Relaxed structures: Pm-3m Pd3Sn(100) on F-43m AlSb(100)

5 cells of Pd3Sn(100) on 4 of AlSb(100), with [02-1] along [01-1]; the film is strained by −2.4% and −2.4% in the plane and +2.7% along its normal. The learned potential PET-MAD placed the film on the substrate, for up to three pairs of terminations. DFT then relaxed up to 6 Å on each side of the interface, with the rest of the substrate held and the rest of the film rigid, and the same atoms of each slab alone.

The interface (32 Al, 45 Pd, 32 Sb and 15 Sn atoms), relaxed in r2SCAN+rVV10:
124
Lattice="0 8.7189 0 -8.7189 0 0 0 0 50.4" pbc="T T F"
Sb -2.275 0.003 7.399
Sb -6.635 4.363 7.399
Al -2.163 1.557 9.407
Al -6.527 2.814 9.413
Al -6.522 5.917 9.407
Al -2.167 7.173 9.413
Sb -8.706 2.181 10.809
Sb -4.342 2.196 10.802
Sb -4.346 6.54 10.809
Sb -8.702 6.556 10.802
Al -8.699 0.006 12.365
Al -4.381 0.01 12.354
Al -4.339 4.366 12.365
Al -0.022 4.369 12.354
Sb -6.539 0 13.893
Sb -2.18 0 13.893
Sb -6.539 4.359 13.893
Sb -2.18 4.359 13.893
Al -6.539 2.18 15.435
Al -2.18 2.18 15.435
Al -6.539 6.539 15.435
Al -2.18 6.539 15.435
Sb -4.359 2.18 16.976
Sb 0 2.18 16.976
Sb -4.359 6.539 16.976
Sb 0 6.539 16.976
Al -4.359 0 18.517
Al 0 0 18.517
Al -4.359 4.359 18.517
Al 0 4.359 18.517
Sb -6.539 0 20.058
Sb -2.18 0 20.058
Sb -6.539 4.359 20.058
Sb -2.18 4.359 20.058
Al -6.539 2.18 21.6
Al -2.18 2.18 21.6
Al -6.539 6.539 21.6
Al -2.18 6.539 21.6
Sb -4.359 2.18 23.141
Sb 0 2.18 23.141
Sb -4.359 6.539 23.141
Sb 0 6.539 23.141
Al -4.359 0 24.682
Al 0 0 24.682
Al -4.359 4.359 24.682
Al 0 4.359 24.682
Sb -6.539 0 26.224
Sb -2.18 0 26.224
Sb -6.539 4.359 26.224
Sb -2.18 4.359 26.224
Al -2.278 2.213 27.737
Al -2.064 6.5 27.744
Al -6.5 2.165 27.773
Al -6.578 6.556 27.767
Sb -0.054 1.986 29.198
Sb -4.302 6.743 29.18
Sb -4.358 2.445 29.403
Sb -8.697 6.26 29.42
Al -3.684 0.194 30.794
Al -0.681 8.509 30.795
Sb -2.211 4.362 30.971
Sb -6.542 0.042 31.223
Al -8.117 3.559 31.291
Al -4.972 5.265 31.321
Pd -2.178 0.046 32.697
Pd -1.304 2.649 32.799
Pd -3.94 3.476 32.801
Pd -0.432 5.348 32.757
Pd -3.053 6.167 32.779
Pd -7.397 1.819 32.947
Pd -6.549 4.41 32.91
Pd -4.756 0.907 32.957
Pd -5.675 7.003 32.958
Pd -8.313 7.91 32.973
Sn -2.178 4.411 34.829
Sn -0.458 0.915 34.918
Pd -3.019 1.805 34.928
Sn -5.656 2.672 34.94
Pd -8.327 3.55 34.936
Pd -4.75 5.275 34.942
Sn -7.423 6.144 34.938
Pd -1.336 7.003 34.927
Sn -3.894 7.904 34.916
Pd -6.534 0.053 35.01
Pd -6.537 4.411 36.945
Pd -2.176 0.05 36.967
Pd -4.778 0.924 36.972
Pd -7.417 1.809 36.969
Pd -1.314 2.671 36.97
Pd -3.915 3.541 36.966
Pd -0.439 5.279 36.97
Pd -3.041 6.15 36.972
Pd -5.656 7.015 36.97
Pd -8.293 7.896 36.969
Pd -6.537 0.052 39.012
Sn -0.433 0.922 38.98
Pd -3.049 1.796 39.012
Sn -5.664 2.666 38.98
Pd -8.281 3.539 39.012
Sn -2.176 4.41 38.98
Pd -4.793 5.283 39.012
Sn -7.408 6.154 38.98
Pd -1.306 7.027 39.012
Sn -3.92 7.897 38.98
Pd -2.173 0.053 41.054
Pd -4.788 0.924 41.052
Pd -7.404 1.796 41.054
Pd -1.301 2.668 41.052
Pd -3.917 3.54 41.054
Pd -6.532 4.412 41.052
Pd -0.429 5.284 41.054
Pd -3.045 6.156 41.052
Pd -5.661 7.028 41.054
Pd -8.276 7.899 41.052
Sn -0.428 0.923 43.041
Sn -5.66 2.667 43.041
Sn -2.172 4.41 43.041
Sn -7.404 6.154 43.041
Sn -3.916 7.898 43.041
Pd -6.531 0.052 43.078
Pd -3.044 1.796 43.078
Pd -8.275 3.539 43.078
Pd -4.788 5.283 43.078
Pd -1.3 7.027 43.078

The strained slab of Pm-3m Pd3Sn(100) alone (45 Pd and 15 Sn atoms), relaxed in r2SCAN+rVV10:
60
Lattice="0 8.7189 0 -8.7189 0 0 0 0 24" pbc="T T F"
Pd -2.17 0.049 6.92
Pd -4.785 0.92 6.92
Pd -7.401 1.792 6.92
Pd -1.298 2.664 6.92
Pd -3.914 3.536 6.92
Pd -6.529 4.408 6.92
Pd -0.426 5.28 6.92
Pd -3.042 6.152 6.92
Pd -5.657 7.024 6.92
Pd -8.273 7.896 6.92
Sn -0.426 0.921 8.841
Sn -5.657 2.665 8.841
Sn -2.17 4.408 8.841
Sn -7.401 6.152 8.841
Sn -3.914 7.896 8.841
Pd -6.529 0.049 8.934
Pd -3.042 1.793 8.934
Pd -8.273 3.537 8.934
Pd -4.786 5.281 8.934
Pd -1.298 7.024 8.934
Pd -2.17 0.05 10.944
Pd -4.786 0.921 10.944
Pd -7.402 1.794 10.944
Pd -1.298 2.665 10.944
Pd -3.914 3.537 10.944
Pd -6.53 4.409 10.944
Pd -0.427 5.281 10.944
Pd -3.042 6.153 10.944
Pd -5.658 7.025 10.944
Pd -8.273 7.896 10.944
Pd -6.53 0.051 12.99
Sn -0.426 0.921 12.958
Pd -3.043 1.794 12.99
Sn -5.658 2.665 12.958
Pd -8.274 3.538 12.99
Sn -2.17 4.409 12.958
Pd -4.787 5.282 12.99
Sn -7.402 6.152 12.958
Pd -1.299 7.026 12.99
Sn -3.914 7.896 12.958
Pd -2.167 0.051 15.032
Pd -4.782 0.923 15.03
Pd -7.398 1.795 15.032
Pd -1.294 2.667 15.03
Pd -3.91 3.539 15.032
Pd -6.526 4.41 15.03
Pd -0.423 5.283 15.032
Pd -3.038 6.154 15.03
Pd -5.654 7.026 15.032
Pd -8.27 7.898 15.03
Sn -0.422 0.922 17.019
Sn -5.653 2.665 17.019
Sn -2.166 4.409 17.019
Sn -7.397 6.153 17.019
Sn -3.91 7.897 17.019
Pd -6.525 0.051 17.056
Pd -3.037 1.794 17.056
Pd -8.269 3.538 17.056
Pd -4.781 5.282 17.056
Pd -1.294 7.026 17.056

The interface (32 Al, 45 Pd, 32 Sb and 15 Sn atoms), relaxed in r2SCAN+rVV10:
124
Lattice="0 8.7189 0 -8.7189 0 0 0 0 48" pbc="T T F"
Sb -6.259 0.012 6.993
Sb -2.444 0.012 6.988
Sb -6.804 4.372 6.988
Sb -1.899 4.371 6.993
Al -8.712 0.039 7.726
Al -4.352 4.399 7.726
Al -6.523 2.194 8.574
Al -2.176 2.189 8.574
Al -6.535 6.549 8.574
Al -2.163 6.553 8.574
Sb -8.709 2.143 10.165
Sb -4.35 2.217 10.171
Sb -4.349 6.503 10.165
Sb -8.709 6.577 10.171
Al -4.359 0 11.704
Al 0 0 11.704
Al -4.359 4.359 11.704
Al 0 4.359 11.704
Sb -6.539 0 13.245
Sb -2.18 0 13.245
Sb -6.539 4.359 13.245
Sb -2.18 4.359 13.245
Al -6.539 2.18 14.786
Al -2.18 2.18 14.786
Al -6.539 6.539 14.786
Al -2.18 6.539 14.786
Sb -4.359 2.18 16.328
Sb 0 2.18 16.328
Sb -4.359 6.539 16.328
Sb 0 6.539 16.328
Al -4.359 0 17.869
Al 0 0 17.869
Al -4.359 4.359 17.869
Al 0 4.359 17.869
Sb -6.539 0 19.41
Sb -2.18 0 19.41
Sb -6.539 4.359 19.41
Sb -2.18 4.359 19.41
Al -6.539 2.18 20.951
Al -2.18 2.18 20.951
Al -6.539 6.539 20.951
Al -2.18 6.539 20.951
Sb -4.359 2.18 22.493
Sb 0 2.18 22.493
Sb -4.359 6.539 22.493
Sb 0 6.539 22.493
Al -4.359 0 24.034
Al 0 0 24.034
Al -4.359 4.359 24.034
Al 0 4.359 24.034
Sb -6.572 4.32 25.589
Sb -2.142 4.396 25.578
Sb -6.521 8.712 25.57
Sb -2.2 8.679 25.584
Al -2.228 2.179 27.06
Al -6.527 6.521 27.108
Al -6.488 2.145 27.174
Al -2.052 6.543 27.222
Sb -0.052 1.806 28.555
Sb -4.325 6.189 28.577
Sb -4.308 2.647 28.699
Sb -8.584 7.083 28.828
Al -0.663 4.382 29.337
Al -5.005 0.053 29.411
Pd -0.671 0.166 30.639
Pd -5.026 4.488 30.561
Pd -7.604 5.375 30.713
Pd -3.259 1.073 30.791
Pd -5.948 1.911 30.842
Pd -2.452 3.631 30.77
Pd -1.599 6.247 30.758
Pd -6.819 7.989 30.822
Pd -8.506 2.776 30.971
Pd -4.172 7.115 31.006
Sn -4.206 2.767 32.843
Pd -8.57 7.132 32.828
Sn -2.41 8.037 32.828
Pd -5.057 0.164 32.907
Sn -7.652 1.011 32.868
Pd -1.573 1.877 32.891
Pd -6.757 3.72 32.863
Sn -0.696 4.527 32.856
Pd -3.275 5.319 32.899
Sn -5.912 6.239 32.859
Pd -0.69 0.154 34.904
Pd -3.312 1.025 34.913
Pd -5.926 1.913 34.9
Pd -8.524 2.776 34.885
Pd -2.42 3.627 34.93
Pd -5.038 4.519 34.918
Pd -7.67 5.398 34.902
Pd -1.565 6.26 34.899
Pd -4.172 7.125 34.889
Pd -6.8 7.999 34.897
Sn -7.663 1.027 36.922
Sn -4.176 2.771 36.922
Sn -0.688 4.515 36.922
Sn -5.92 6.259 36.922
Sn -2.432 8.002 36.922
Pd -5.049 0.157 36.953
Pd -1.561 1.9 36.953
Pd -6.792 3.644 36.953
Pd -3.305 5.388 36.953
Pd -8.536 7.132 36.953
Pd -0.685 0.157 38.995
Pd -3.3 1.029 38.993
Pd -5.916 1.901 38.995
Pd -8.531 2.773 38.993
Pd -2.429 3.645 38.995
Pd -5.044 4.517 38.993
Pd -7.66 5.389 38.995
Pd -1.556 6.26 38.993
Pd -4.172 7.133 38.995
Pd -6.788 8.004 38.993
Pd -5.043 0.157 41.019
Sn -7.659 1.028 40.982
Pd -1.556 1.9 41.019
Sn -4.171 2.772 40.982
Pd -6.787 3.644 41.019
Sn -0.684 4.515 40.982
Pd -3.299 5.388 41.019
Sn -5.915 6.259 40.982
Pd -8.531 7.132 41.019
Sn -2.428 8.003 40.982
